Relaxed structures from a DFT study of B on Si's site at the Si core of the basal 90° Shockley partial in SiC (P63mc)

They can include metastable forms and reference structures, such as a clean host or a free molecule. Learned potentials proposed many of the starting structures, and made any amorphous part.

The defect in the dipole's cell (BC448Si447, charge +1), relaxed in r2SCAN:
896
Lattice="19.5527 -20.1928 -1.5565 17.7566 20.1928 1.5522 0 0 12.3107" pbc="T T T"
Si 8.974 -2.386 -0.184
C 8.889 -5.504 -0.063
C 17.581 -17.964 0.003
Si 19.372 -17.341 0.003
C 19.454 -15.448 -0.003
Si 15.942 -14.791 -0.003
Si 21.243 -14.824 -0.006
C 15.971 -12.903 -0.007
C 21.283 -12.921 -0.01
Si 14.209 -12.268 -0.007
Si 19.512 -12.288 -0.008
Si 24.853 -12.311 -0.019
C 14.205 -10.398 -0.01
C 19.52 -10.395 -0.01
C 24.865 -10.398 -0.015
Si 12.429 -9.788 -0.014
Si 17.742 -9.765 -0.009
Si 23.084 -9.757 -0.012
Si 28.432 -9.761 -0.017
C 12.411 -7.916 -0.019
C 17.721 -7.872 -0.01
C 23.077 -7.843 -0.012
C 28.441 -7.829 -0.013
Si 8.882 -7.353 -0.036
Si 14.171 -7.282 -0.012
Si 19.49 -7.243 -0.01
Si 24.86 -7.199 -0.013
Si 30.233 -7.203 -0.014
C 14.13 -5.405 -0.009
C 19.438 -5.351 -0.01
C 24.835 -5.281 -0.012
C 30.258 -5.281 -0.013
Si 10.644 -4.887 -0.019
Si 5.407 -4.813 -0.02
Si 15.874 -4.749 -0.008
Si 21.202 -4.711 -0.013
Si 32.085 -4.696 -0.004
Si 26.627 -4.612 0
C 10.653 -3.056 -0.009
C 5.488 -2.926 -0.016
C 15.775 -2.857 -0.001
C 21.092 -2.813 -0.017
C 32.175 -2.797 0.001
C 26.583 -2.66 0.021
Si 13.989 -2.254 0.002
Si 3.787 -2.239 0.015
Si 19.27 -2.203 -0.009
Si 24.695 -2.143 -0.004
Si 30.403 -2.116 0.009
C 13.788 -0.366 0.026
C 19.072 -0.316 -0.007
C 36.005 -0.303 0.011
Si 32.565 0.363 0.037
C 4.051 -0.346 0.078
C 30.798 -0.25 0.072
Si 5.93 0.243 0.127
Si 11.992 0.229 0.071
Si 9.406 0.204 1.203
C 8.07 -3.028 1.364
C 8.969 2.095 1.415
C 20.229 -17.98 1.545
C 22.118 -15.466 1.535
C 16.804 -15.432 1.535
Si 23.919 -14.852 1.525
Si 18.584 -14.808 1.534
C 13.326 -12.879 1.531
C 18.622 -12.912 1.531
C 23.953 -12.939 1.523
Si 16.857 -12.28 1.531
Si 22.178 -12.296 1.528
C 11.549 -10.409 1.526
C 16.859 -10.397 1.529
C 22.191 -10.394 1.527
C 27.539 -10.407 1.521
Si 9.772 -9.807 1.521
Si 15.085 -9.774 1.529
Si 20.408 -9.763 1.529
Si 25.76 -9.755 1.524
C 9.764 -7.944 1.51
C 15.063 -7.892 1.526
C 20.392 -7.862 1.529
C 25.761 -7.83 1.526
Si 11.529 -7.324 1.525
Si 16.824 -7.256 1.529
Si 22.168 -7.228 1.527
Si 27.547 -7.185 1.527
C 6.255 -5.457 1.517
C 11.509 -5.464 1.529
C 16.773 -5.371 1.531
C 22.122 -5.33 1.526
C 27.552 -5.256 1.531
Si 8.028 -4.877 1.458
Si 13.241 -4.787 1.529
Si 18.527 -4.728 1.529
Si 23.896 -4.682 1.523
Si 29.376 -4.645 1.537
C 2.885 -2.871 1.547
C 13.168 -2.896 1.541
C 18.416 -2.834 1.53
C 23.793 -2.78 1.517
C 29.435 -2.735 1.544
Si 6.37 -2.358 1.529
Si 11.396 -2.311 1.526
Si 16.611 -2.218 1.539
Si 21.951 -2.186 1.522
Si 33.126 -2.176 1.548
Si 27.631 -2.073 1.541
C 21.733 -0.295 1.513
Si 19.908 0.328 1.528
Si 24.986 0.522 1.508
C 14.387 2.178 1.548
C 19.741 2.219 1.535
C 24.965 2.326 1.534
Si 5.181 2.796 1.549
Si 10.754 2.758 1.516
Si 16.158 2.822 1.543
Si 21.48 2.869 1.532
C 5.248 4.697 1.538
C 10.689 4.66 1.531
C 16.071 4.712 1.54
C 21.405 4.747 1.536
C 26.674 4.821 1.549
C 31.922 4.785 1.55
Si 7.056 5.307 1.51
Si 12.47 5.316 1.538
Si 17.84 5.356 1.538
Si 23.154 5.399 1.539
Si 28.429 5.468 1.549
C 7.077 7.23 1.527
C 12.444 7.228 1.54
C 17.8 7.25 1.54
C 23.124 7.275 1.539
C 28.425 7.326 1.544
Si 10.655 7.855 1.537
Si 16.013 7.871 1.542
Si 21.345 7.886 1.539
Si 26.652 7.917 1.541
C 10.658 9.775 1.542
C 16.007 9.766 1.544
C 21.331 9.762 1.54
C 26.643 9.775 1.534
Si 14.229 10.404 1.544
Si 19.558 10.396 1.543
Si 24.867 10.383 1.537
C 24.865 12.249 1.534
C 14.249 12.311 1.548
C 19.571 12.286 1.546
Si 16.039 12.93 1.549
Si 21.347 12.898 1.543
C 21.387 14.78 1.546
C 11.157 -0.421 1.593
C 1.339 -0.317 1.564
C 16.399 -0.332 1.554
C 33.399 -0.285 1.56
C 27.987 -0.186 1.553
Si 3.149 0.302 1.576
Si 14.574 0.285 1.581
Si 35.181 0.336 1.559
Si 29.938 0.416 1.559
C 3.351 2.194 1.558
C 30.075 2.305 1.555
Si 31.864 2.902 1.554
Si 26.712 2.96 1.553
C 16.092 14.824 1.554
Si 17.889 15.449 1.554
C 18.001 17.346 1.563
Si 16.253 17.994 1.564
C 6.742 -0.523 1.762
C 8.276 -0.527 2.473
Si 8.807 -2.357 2.907
Si 8.882 -7.34 3.044
C 8.878 -5.48 3.02
Si 10.617 -4.831 3.05
C 26.571 -2.679 3.046
Si 24.684 -2.152 3.042
C 24.398 -0.262 3.03
Si 7.941 2.719 2.974
C 7.954 4.642 3.027
C 17.565 -17.964 3.08
Si 19.361 -17.342 3.08
C 19.448 -15.449 3.074
Si 15.947 -14.782 3.074
Si 21.239 -14.824 3.071
C 15.975 -12.898 3.071
C 21.28 -12.921 3.067
Si 14.209 -12.275 3.072
Si 19.51 -12.289 3.07
Si 24.854 -12.313 3.059
C 14.206 -10.403 3.068
C 19.519 -10.396 3.068
C 24.866 -10.399 3.063
Si 12.432 -9.794 3.065
Si 17.741 -9.767 3.069
Si 23.084 -9.758 3.066
Si 28.432 -9.758 3.062
C 12.418 -7.926 3.059
C 17.72 -7.874 3.068
C 23.076 -7.845 3.066
C 28.439 -7.825 3.069
Si 14.173 -7.283 3.064
Si 19.489 -7.243 3.068
Si 24.858 -7.202 3.065
Si 30.232 -7.202 3.075
C 14.133 -5.406 3.064
C 19.436 -5.352 3.068
C 24.832 -5.287 3.062
C 30.256 -5.281 3.086
Si 5.408 -4.818 3.067
Si 15.874 -4.747 3.069
Si 21.2 -4.712 3.065
Si 32.083 -4.695 3.08
Si 26.622 -4.62 3.061
C 5.493 -2.941 3.076
C 10.575 -2.937 3.057
C 15.773 -2.853 3.075
C 21.088 -2.816 3.06
C 32.17 -2.797 3.09
Si 3.782 -2.248 3.086
Si 13.98 -2.248 3.084
Si 19.267 -2.202 3.067
Si 30.397 -2.115 3.086
C 3.968 -0.35 3.119
C 13.704 -0.366 3.138
C 19.061 -0.316 3.062
C 36.006 -0.303 3.107
C 30.782 -0.246 3.056
Si 0.505 0.321 3.113
Si 17.253 0.311 3.079
Si 22.526 0.364 3.057
Si 32.553 0.363 3.078
C 6.067 2.131 3.072
C 11.665 2.12 3.086
C 17.078 2.204 3.077
C 22.371 2.245 3.071
C 32.702 2.256 3.09
C 27.532 2.392 3.121
Si 2.486 2.83 3.101
Si 13.456 2.783 3.088
Si 18.83 2.844 3.072
Si 24.092 2.92 3.101
Si 34.483 2.872 3.089
Si 29.281 3.01 3.096
C 13.38 4.682 3.079
C 18.747 4.729 3.075
C 24.044 4.784 3.081
C 29.302 4.857 3.084
Si 9.759 5.279 3.065
Si 15.159 5.336 3.08
Si 20.503 5.374 3.075
Si 25.794 5.437 3.087
Si 31.073 5.442 3.087
C 9.758 7.209 3.075
C 15.123 7.239 3.081
C 20.466 7.26 3.077
C 25.774 7.302 3.08
Si 7.978 7.863 3.069
Si 13.333 7.862 3.081
Si 18.684 7.879 3.079
Si 23.998 7.901 3.078
Si 29.312 7.923 3.084
C 13.332 9.769 3.084
C 18.673 9.764 3.081
C 23.985 9.766 3.076
Si 11.552 10.42 3.082
Si 16.898 10.4 3.083
Si 22.212 10.389 3.079
C 11.566 12.346 3.086
C 16.917 12.298 3.087
C 22.217 12.269 3.081
Si 18.699 12.918 3.086
Si 23.99 12.868 3.073
Si 13.366 12.95 3.088
C 18.751 14.807 3.091
C 13.41 14.85 3.094
Si 20.537 15.427 3.088
Si 15.222 15.465 3.095
C 15.33 17.362 3.103
Si 18.908 17.979 3.103
Si 5.763 0.24 3.152
Si 11.822 0.22 3.187
Si 27.833 0.581 3.364
Si 8.339 0.213 4.295
C 8.057 -3.007 4.497
Si 29.927 0.538 4.5
C 8.796 2.081 4.505
C 20.221 -17.979 4.618
Si 22.032 -17.36 4.618
C 22.115 -15.465 4.609
C 16.798 -15.436 4.615
Si 23.917 -14.851 4.6
Si 18.58 -14.811 4.614
C 13.322 -12.89 4.609
C 18.62 -12.914 4.61
C 23.952 -12.939 4.598
Si 16.855 -12.281 4.611
Si 22.177 -12.297 4.604
C 11.549 -10.412 4.604
C 16.859 -10.398 4.609
C 22.19 -10.395 4.605
C 27.538 -10.408 4.598
Si 9.773 -9.809 4.596
Si 15.084 -9.775 4.607
Si 20.408 -9.763 4.606
Si 25.76 -9.755 4.602
C 9.765 -7.946 4.582
C 15.062 -7.891 4.605
C 20.392 -7.861 4.606
C 25.759 -7.829 4.605
Si 11.528 -7.322 4.589
Si 16.823 -7.256 4.606
Si 22.168 -7.227 4.605
Si 27.541 -7.178 4.608
C 6.256 -5.463 4.598
C 11.507 -5.458 4.582
C 16.773 -5.371 4.608
C 22.124 -5.327 4.604
C 27.529 -5.238 4.616
Si 8.02 -4.868 4.557
Si 13.248 -4.798 4.603
Si 18.526 -4.727 4.607
Si 23.901 -4.678 4.602
Si 29.333 -4.604 4.612
C 2.887 -2.866 4.628
C 13.184 -2.917 4.613
C 18.416 -2.833 4.608
C 23.806 -2.775 4.592
C 29.325 -2.629 4.615
Si 11.415 -2.364 4.626
Si 6.375 -2.299 4.612
Si 16.613 -2.217 4.614
Si 21.948 -2.182 4.597
Si 33.113 -2.173 4.627
C 16.413 -0.331 4.619
C 21.688 -0.298 4.578
C 33.329 -0.279 4.642
Si 14.599 0.287 4.638
Si 19.886 0.328 4.598
Si 35.142 0.339 4.64
Si 25.111 0.385 4.618
C 3.364 2.188 4.643
C 14.403 2.18 4.621
C 19.727 2.219 4.609
C 24.965 2.278 4.625
C 30.128 2.385 4.624
Si 10.685 2.685 4.599
Si 5.2 2.781 4.633
Si 16.165 2.825 4.618
Si 21.465 2.868 4.611
Si 31.884 2.935 4.629
C 10.656 4.62 4.61
C 5.255 4.687 4.619
C 16.076 4.714 4.617
C 21.399 4.749 4.612
C 26.665 4.834 4.635
C 31.936 4.806 4.625
Si 7.063 5.294 4.59
Si 12.454 5.296 4.616
Si 17.843 5.357 4.616
Si 23.146 5.412 4.614
Si 28.429 5.452 4.632
C 7.08 7.222 4.604
C 12.436 7.217 4.618
C 17.802 7.251 4.617
C 23.12 7.284 4.614
C 28.427 7.316 4.624
Si 10.652 7.856 4.615
Si 16.015 7.871 4.619
Si 21.342 7.889 4.616
Si 26.653 7.912 4.62
C 10.657 9.776 4.619
C 16.007 9.766 4.621
C 21.329 9.764 4.618
C 26.643 9.771 4.612
Si 14.229 10.405 4.622
Si 19.557 10.396 4.621
Si 24.869 10.384 4.614
C 14.249 12.313 4.627
C 19.57 12.286 4.624
C 24.867 12.253 4.611
Si 16.039 12.931 4.628
Si 21.345 12.897 4.621
C 16.092 14.825 4.634
C 21.386 14.778 4.625
Si 17.89 15.451 4.633
C 18.001 17.348 4.642
Si 16.252 17.994 4.645
Si 27.379 -2.067 4.65
C 6.593 -0.403 4.692
C 1.353 -0.317 4.66
Si 3.176 0.297 4.678
Si 26.673 2.981 4.651
C 11.028 -0.534 4.837
C 26.884 -0.232 4.751
C 9.484 -0.555 5.514
Si 8.974 -2.386 5.971
Si 21.24 -14.825 6.149
C 15.968 -12.906 6.149
C 21.281 -12.922 6.145
Si 14.204 -12.278 6.148
Si 19.511 -12.289 6.147
Si 24.852 -12.311 6.136
C 14.203 -10.404 6.145
C 19.52 -10.397 6.145
C 24.865 -10.399 6.14
Si 12.429 -9.79 6.141
Si 17.742 -9.766 6.146
Si 23.083 -9.758 6.143
Si 28.432 -9.761 6.138
C 12.412 -7.917 6.136
C 17.72 -7.873 6.145
C 23.075 -7.845 6.144
C 28.439 -7.829 6.142
Si 8.883 -7.354 6.119
Si 14.171 -7.282 6.143
Si 19.489 -7.243 6.145
Si 24.857 -7.202 6.144
Si 30.23 -7.201 6.141
C 8.889 -5.505 6.093
C 14.131 -5.405 6.146
C 19.436 -5.351 6.145
C 24.827 -5.287 6.147
C 30.25 -5.279 6.141
Si 10.644 -4.887 6.136
Si 5.407 -4.813 6.136
Si 15.875 -4.748 6.148
Si 21.2 -4.71 6.143
C 10.653 -3.056 6.147
C 5.488 -2.927 6.14
C 21.086 -2.813 6.139
Si 19.266 -2.199 6.146
Si 30.352 -2.102 6.148
C 24.216 -0.272 6.096
C 30.579 -0.209 6.138
Si 22.479 0.35 6.128
C 11.693 2.122 6.142
C 22.347 2.244 6.143
Si 7.953 2.723 6.093
Si 24.063 2.938 6.143
C 7.958 4.645 6.127
C 24.03 4.801 6.147
Si 9.76 5.283 6.145
Si 7.978 7.863 6.146
C 17.563 -17.965 6.157
Si 19.361 -17.344 6.157
C 19.449 -15.451 6.152
Si 15.935 -14.795 6.153
Si 32.071 -4.684 6.151
Si 26.614 -4.616 6.177
C 15.778 -2.856 6.154
C 32.142 -2.777 6.153
C 26.554 -2.672 6.225
Si 13.99 -2.254 6.158
Si 3.788 -2.239 6.172
Si 24.637 -2.125 6.159
C 13.791 -0.366 6.182
C 4.053 -0.346 6.235
C 19.058 -0.313 6.15
C 35.979 -0.301 6.178
Si 11.994 0.229 6.227
Si 0.483 0.323 6.184
Si 17.243 0.311 6.164
Si 32.452 0.376 6.159
C 6.098 2.14 6.188
C 17.073 2.203 6.159
C 32.684 2.257 6.17
C 27.517 2.36 6.192
Si 13.469 2.795 6.152
Si 18.827 2.842 6.154
Si 34.471 2.867 6.171
Si 29.269 2.952 6.175
C 13.385 4.688 6.155
C 18.745 4.728 6.154
C 29.293 4.82 6.169
Si 15.162 5.339 6.155
Si 20.503 5.374 6.154
Si 25.785 5.439 6.17
Si 31.064 5.426 6.165
C 9.759 7.212 6.152
C 15.125 7.24 6.157
C 20.466 7.26 6.155
C 25.772 7.304 6.162
Si 13.334 7.861 6.156
Si 18.684 7.879 6.157
Si 23.996 7.901 6.156
Si 29.311 7.919 6.162
C 13.333 9.767 6.159
C 18.672 9.765 6.16
C 23.984 9.766 6.153
Si 11.554 10.417 6.159
Si 16.898 10.4 6.161
Si 22.211 10.389 6.157
C 11.57 12.338 6.164
C 16.917 12.299 6.166
C 22.217 12.268 6.158
Si 18.698 12.919 6.165
Si 23.991 12.865 6.153
Si 13.366 12.951 6.168
C 18.75 14.809 6.17
C 13.41 14.853 6.174
Si 20.537 15.43 6.167
Si 15.219 15.468 6.173
C 15.321 17.368 6.181
Si 18.908 17.98 6.185
Si 5.931 0.243 6.283
Si 27.164 0.553 6.474
Si 9.407 0.204 7.359
C 8.071 -3.028 7.519
Si 25.064 0.538 7.53
Si 8.029 -4.877 7.613
C 8.969 2.095 7.57
C 20.225 -17.981 7.697
Si 22.036 -17.363 7.698
C 22.117 -15.467 7.689
C 16.8 -15.434 7.691
Si 23.918 -14.852 7.68
Si 18.581 -14.809 7.689
C 13.319 -12.894 7.688
C 18.621 -12.913 7.686
C 23.952 -12.94 7.678
Si 16.856 -12.281 7.686
Si 22.177 -12.297 7.682
C 11.549 -10.411 7.68
C 16.859 -10.398 7.684
C 22.19 -10.395 7.682
C 27.539 -10.408 7.676
Si 9.773 -9.807 7.676
Si 15.084 -9.775 7.683
Si 20.408 -9.764 7.684
Si 25.76 -9.757 7.679
C 9.765 -7.944 7.665
C 15.063 -7.893 7.681
C 20.39 -7.863 7.684
C 25.76 -7.833 7.682
Si 11.529 -7.324 7.681
Si 16.824 -7.256 7.684
Si 22.165 -7.229 7.683
Si 27.547 -7.19 7.684
C 6.256 -5.457 7.672
C 11.509 -5.464 7.684
C 16.774 -5.37 7.686
C 22.117 -5.332 7.683
C 27.551 -5.268 7.691
Si 13.242 -4.787 7.684
Si 18.527 -4.727 7.686
Si 23.889 -4.681 7.683
Si 29.37 -4.643 7.693
C 2.883 -2.871 7.702
C 13.169 -2.896 7.696
C 18.418 -2.832 7.689
C 23.771 -2.785 7.683
C 29.426 -2.733 7.705
Si 6.371 -2.358 7.684
Si 11.396 -2.311 7.681
Si 16.613 -2.217 7.696
Si 21.937 -2.178 7.683
Si 33.09 -2.169 7.703
C 11.158 -0.421 7.748
C 1.336 -0.317 7.717
C 16.402 -0.331 7.715
C 21.69 -0.294 7.683
C 33.283 -0.273 7.711
Si 3.147 0.302 7.73
Si 14.575 0.285 7.739
Si 19.895 0.328 7.693
Si 35.122 0.339 7.711
C 3.349 2.193 7.713
C 14.388 2.178 7.705
C 19.729 2.219 7.692
C 30.076 2.289 7.716
C 24.912 2.387 7.686
Si 5.18 2.796 7.704
Si 10.754 2.757 7.671
Si 16.158 2.822 7.7
Si 21.469 2.866 7.687
Si 31.849 2.895 7.712
Si 26.67 2.979 7.724
C 5.247 4.697 7.694
C 10.689 4.66 7.686
C 16.072 4.712 7.696
C 21.399 4.748 7.693
C 26.669 4.833 7.72
C 31.915 4.778 7.706
Si 7.056 5.307 7.665
Si 12.471 5.316 7.694
Si 17.841 5.355 7.695
Si 23.146 5.407 7.695
Si 28.428 5.448 7.706
C 7.077 7.23 7.682
C 12.444 7.228 7.696
C 17.801 7.25 7.696
C 23.12 7.282 7.695
C 28.427 7.313 7.7
Si 10.655 7.855 7.693
Si 16.014 7.871 7.697
Si 21.342 7.888 7.695
Si 26.654 7.915 7.698
C 10.657 9.775 7.697
C 16.007 9.766 7.7
C 21.329 9.764 7.696
C 26.645 9.774 7.69
Si 14.228 10.405 7.7
Si 19.558 10.397 7.698
Si 24.868 10.382 7.692
C 24.866 12.248 7.69
C 14.248 12.313 7.705
C 19.571 12.287 7.702
Si 16.038 12.932 7.706
Si 21.347 12.898 7.698
C 16.089 14.828 7.712
C 21.388 14.78 7.701
Si 17.886 15.451 7.71
C 17.993 17.349 7.72
Si 16.241 17.996 7.722
Si 27.633 -2.065 7.757
Si 29.844 0.418 7.753
C 6.744 -0.523 7.917
C 28.055 -0.177 7.939
C 8.277 -0.527 8.629
Si 8.807 -2.357 9.062
C 24.403 -0.235 9.139
Si 7.942 2.719 9.129
C 17.569 -17.964 9.234
Si 19.364 -17.341 9.234
C 19.45 -15.448 9.229
Si 15.949 -14.781 9.23
Si 21.24 -14.823 9.226
C 15.976 -12.897 9.226
C 21.281 -12.921 9.222
Si 14.208 -12.276 9.224
Si 19.51 -12.288 9.224
Si 24.854 -12.313 9.214
C 14.206 -10.404 9.221
C 19.519 -10.396 9.223
C 24.866 -10.4 9.218
Si 12.432 -9.794 9.219
Si 17.741 -9.767 9.223
Si 23.083 -9.759 9.221
Si 28.432 -9.761 9.218
C 12.418 -7.926 9.214
C 17.72 -7.874 9.223
C 23.075 -7.847 9.221
C 28.44 -7.83 9.224
Si 8.882 -7.34 9.2
Si 14.173 -7.283 9.218
Si 19.489 -7.243 9.223
Si 24.856 -7.204 9.22
Si 30.231 -7.202 9.231
C 8.878 -5.48 9.175
C 14.133 -5.406 9.219
C 19.436 -5.352 9.224
C 24.828 -5.293 9.219
C 30.253 -5.279 9.242
Si 5.408 -4.818 9.222
Si 10.617 -4.831 9.205
Si 15.874 -4.747 9.225
Si 21.2 -4.71 9.223
Si 32.075 -4.686 9.236
Si 26.617 -4.63 9.215
C 5.493 -2.941 9.231
C 10.575 -2.937 9.212
C 15.773 -2.853 9.232
C 21.087 -2.814 9.226
C 26.557 -2.708 9.201
Si 3.782 -2.248 9.24
Si 13.981 -2.248 9.24
Si 19.269 -2.201 9.229
Si 24.68 -2.123 9.185
C 19.068 -0.315 9.235
C 35.987 -0.301 9.245
Si 17.257 0.312 9.244
Si 22.567 0.36 9.189
C 6.067 2.131 9.226
C 11.665 2.12 9.242
C 17.079 2.204 9.237
C 22.361 2.245 9.225
Si 13.456 2.783 9.245
Si 18.832 2.843 9.232
Si 24.071 2.937 9.232
Si 29.262 2.937 9.249
Si 34.475 2.87 9.247
C 7.954 4.642 9.182
C 13.38 4.681 9.235
C 18.747 4.729 9.233
C 24.033 4.802 9.242
C 29.284 4.807 9.245
Si 9.759 5.279 9.22
Si 15.159 5.336 9.236
Si 20.504 5.374 9.232
Si 25.784 5.449 9.244
Si 31.061 5.42 9.245
C 9.758 7.209 9.23
C 15.123 7.239 9.236
C 20.466 7.26 9.234
C 25.771 7.311 9.237
Si 7.978 7.862 9.225
Si 13.333 7.862 9.237
Si 18.684 7.879 9.235
Si 23.995 7.903 9.235
Si 29.311 7.92 9.237
C 13.331 9.769 9.239
C 18.673 9.765 9.237
C 23.983 9.768 9.232
Si 11.552 10.421 9.237
Si 16.898 10.4 9.238
Si 22.211 10.39 9.234
C 11.565 12.348 9.241
C 16.917 12.299 9.242
C 22.217 12.269 9.236
Si 18.698 12.919 9.242
Si 23.99 12.868 9.229
Si 13.363 12.956 9.243
C 18.75 14.809 9.246
C 13.402 14.86 9.248
Si 20.536 15.427 9.243
Si 15.213 15.472 9.25
C 32.153 -2.781 9.25
Si 30.373 -2.097 9.264
C 3.969 -0.35 9.272
C 13.704 -0.366 9.295
C 30.645 -0.206 9.32
Si 5.764 0.24 9.306
Si 11.823 0.22 9.343
Si 0.495 0.321 9.258
Si 32.479 0.375 9.276
B 27.521 0.61 9.254
C 27.515 2.223 9.254
C 32.692 2.259 9.252
C 15.307 17.374 9.257
Si 18.905 17.979 9.258
Si 8.339 0.213 10.451
C 26.983 -0.163 10.593
C 9.765 -7.945 10.738
Si 11.528 -7.322 10.744
C 11.507 -5.458 10.737
Si 8.02 -4.868 10.712
C 8.056 -3.007 10.652
Si 27.403 -2.037 10.737
C 21.755 -0.295 10.748
Si 25.198 0.417 10.685
C 8.796 2.081 10.66
Si 7.063 5.294 10.744
C 20.227 -17.978 10.772
Si 22.036 -17.36 10.773
C 22.117 -15.464 10.764
C 16.805 -15.432 10.77
Si 23.918 -14.85 10.755
Si 18.585 -14.808 10.769
C 13.327 -12.878 10.767
C 18.622 -12.912 10.765
C 23.953 -12.938 10.754
Si 16.857 -12.28 10.765
Si 22.178 -12.296 10.76
C 11.549 -10.41 10.758
C 16.859 -10.397 10.763
C 22.19 -10.395 10.76
C 27.539 -10.409 10.754
Si 9.773 -9.807 10.751
Si 15.084 -9.773 10.76
Si 20.409 -9.762 10.762
Si 25.76 -9.756 10.757
C 15.062 -7.89 10.759
C 20.393 -7.86 10.762
C 25.76 -7.83 10.759
Si 16.824 -7.256 10.761
Si 22.17 -7.225 10.76
Si 27.544 -7.182 10.762
C 6.256 -5.463 10.754
C 16.772 -5.371 10.764
C 22.128 -5.324 10.76
C 27.535 -5.247 10.766
Si 13.248 -4.798 10.758
Si 18.526 -4.728 10.763
Si 23.905 -4.672 10.756
Si 29.337 -4.603 10.772
C 2.887 -2.866 10.781
C 13.183 -2.918 10.768
C 18.415 -2.835 10.766
C 23.821 -2.76 10.751
C 29.337 -2.626 10.784
Si 11.415 -2.364 10.782
Si 6.375 -2.299 10.767
Si 16.613 -2.218 10.771
Si 21.965 -2.183 10.756
Si 33.122 -2.173 10.78
C 6.593 -0.403 10.847
C 1.353 -0.317 10.805
C 16.413 -0.332 10.779
C 33.35 -0.28 10.789
Si 3.176 0.297 10.829
Si 14.599 0.287 10.795
Si 19.918 0.329 10.765
Si 35.153 0.338 10.786
C 3.364 2.188 10.796
C 14.403 2.18 10.778
C 19.736 2.218 10.771
C 24.971 2.292 10.753
C 30.137 2.391 10.801
Si 10.684 2.685 10.755
Si 5.2 2.781 10.787
Si 16.166 2.825 10.775
Si 21.475 2.865 10.763
Si 31.892 2.938 10.79
Si 26.686 2.968 10.764
C 10.656 4.62 10.766
C 5.255 4.687 10.773
C 16.076 4.714 10.773
C 21.402 4.747 10.772
C 26.671 4.826 10.769
C 31.938 4.808 10.786
Si 12.453 5.296 10.771
Si 17.843 5.357 10.772
Si 23.147 5.412 10.774
Si 28.429 5.452 10.779
C 7.08 7.222 10.76
C 12.436 7.217 10.773
C 17.802 7.251 10.774
C 23.119 7.284 10.775
C 28.427 7.316 10.775
Si 10.653 7.855 10.77
Si 16.014 7.871 10.774
Si 21.342 7.889 10.773
Si 26.654 7.915 10.774
C 10.657 9.775 10.774
C 16.007 9.766 10.776
C 21.329 9.764 10.774
C 26.644 9.773 10.768
Si 14.229 10.406 10.776
Si 19.557 10.396 10.776
Si 24.869 10.384 10.77
C 14.249 12.314 10.78
C 19.57 12.286 10.779
C 24.867 12.253 10.767
Si 16.038 12.932 10.781
Si 21.346 12.898 10.776
C 16.09 14.828 10.785
C 21.387 14.778 10.779
Si 17.888 15.452 10.786
C 17.995 17.351 10.795
Si 16.244 17.996 10.796
Si 29.962 0.545 10.943
C 11.026 -0.534 10.992
C 9.483 -0.555 11.669
Si 27.85 0.596 12.067
Si 7.953 2.723 12.248
C 24.437 -0.252 12.272
Si 0.496 0.322 12.334
Si 17.248 0.311 12.318
Si 22.554 0.366 12.287
C 6.098 2.14 12.343
C 11.692 2.121 12.297
C 17.077 2.203 12.315
C 22.377 2.245 12.302
C 32.706 2.256 12.331
C 27.538 2.401 12.304
Si 13.468 2.795 12.308
Si 18.832 2.841 12.31
Si 24.096 2.924 12.278
Si 34.486 2.872 12.329
Si 29.286 3.015 12.325
C 7.958 4.645 12.282
C 13.384 4.688 12.31
C 18.747 4.727 12.311
C 24.045 4.786 12.308
C 29.304 4.861 12.327
Si 9.759 5.283 12.3
Si 15.161 5.339 12.31
Si 20.504 5.373 12.309
Si 25.797 5.432 12.314
Si 31.075 5.444 12.322
C 9.759 7.212 12.307
C 15.125 7.241 12.312
C 20.466 7.259 12.312
C 25.775 7.299 12.313
Si 7.978 7.862 12.302
Si 13.334 7.861 12.311
Si 18.684 7.878 12.313
Si 23.999 7.9 12.312
Si 29.312 7.923 12.314
C 13.333 9.767 12.314
C 18.673 9.764 12.315
C 23.986 9.765 12.309
Si 11.554 10.417 12.314
Si 16.898 10.4 12.316
Si 22.212 10.389 12.312
C 11.571 12.338 12.319
C 16.917 12.299 12.319
C 22.217 12.268 12.314
Si 18.699 12.919 12.319
Si 23.991 12.866 12.308
Si 13.367 12.951 12.32
C 18.75 14.809 12.323
C 13.412 14.851 12.324
Si 20.537 15.43 12.321
Si 15.221 15.467 12.327
C 15.327 17.366 12.335
Si 18.909 17.98 12.337
